Relaxed crystal structures

BiBO3 (P21/c), relaxed in r2SCAN:
{"group": "P2_1/c", "cell": {"a": 6.676, "b": 5.116, "c": 8.118, "beta": 109.41}, "sites": [["Bi", "4e", 0.2435, 0.7334, 0.2316], ["B", "4e", 0.2866, 0.2402, 0.4883], ["O", "4e", 0.426, 0.1313, 0.6388], ["O", "4e", 0.1535, 0.0804, 0.3629], ["O", "4e", 0.2679, 0.5076, 0.4735]]}

BiBO3 (P212121), relaxed in r2SCAN:
{"group": "P2_12_12_1", "cell": {"a": 5.913, "b": 5.121, "c": 8.569}, "sites": [["Bi", "4a", 0.7579, 0.2912, 0.6669], ["B", "4a", 0.9438, 0.2578, -0.0049], ["O", "4a", 0.9352, 0.3335, 0.1498], ["O", "4a", 0.9146, 0.4479, 0.8824], ["O", "4a", 0.965, 0.0007, 0.9558]]}

BiAlO3 (Pcca), relaxed in r2SCAN:
{"group": "Pcca", "cell": {"a": 5.335, "b": 5.052, "c": 9.904}, "sites": [["Bi", "4d", 0.25, 0, 0.6094], ["Al", "4e", 0.25, 0.5, 0.3536], ["O", "8f", 0.1091, 0.2357, 0.4443], ["O", "4c", 0, 0.6158, 0.25]]}

BiAsO3 (P212121), relaxed in r2SCAN:
{"group": "P2_12_12_1", "cell": {"a": 6.628, "b": 8.873, "c": 5.208}, "sites": [["Bi", "4a", 1.0018, 0.0236, 0.7699], ["As", "4a", 0.0115, 0.2888, 0.2215], ["O", "4a", 0.0633, 0.3022, 0.5563], ["O", "4a", 0.1127, 0.1071, 0.1595], ["O", "4a", 0.2104, 0.406, 0.0944]]}
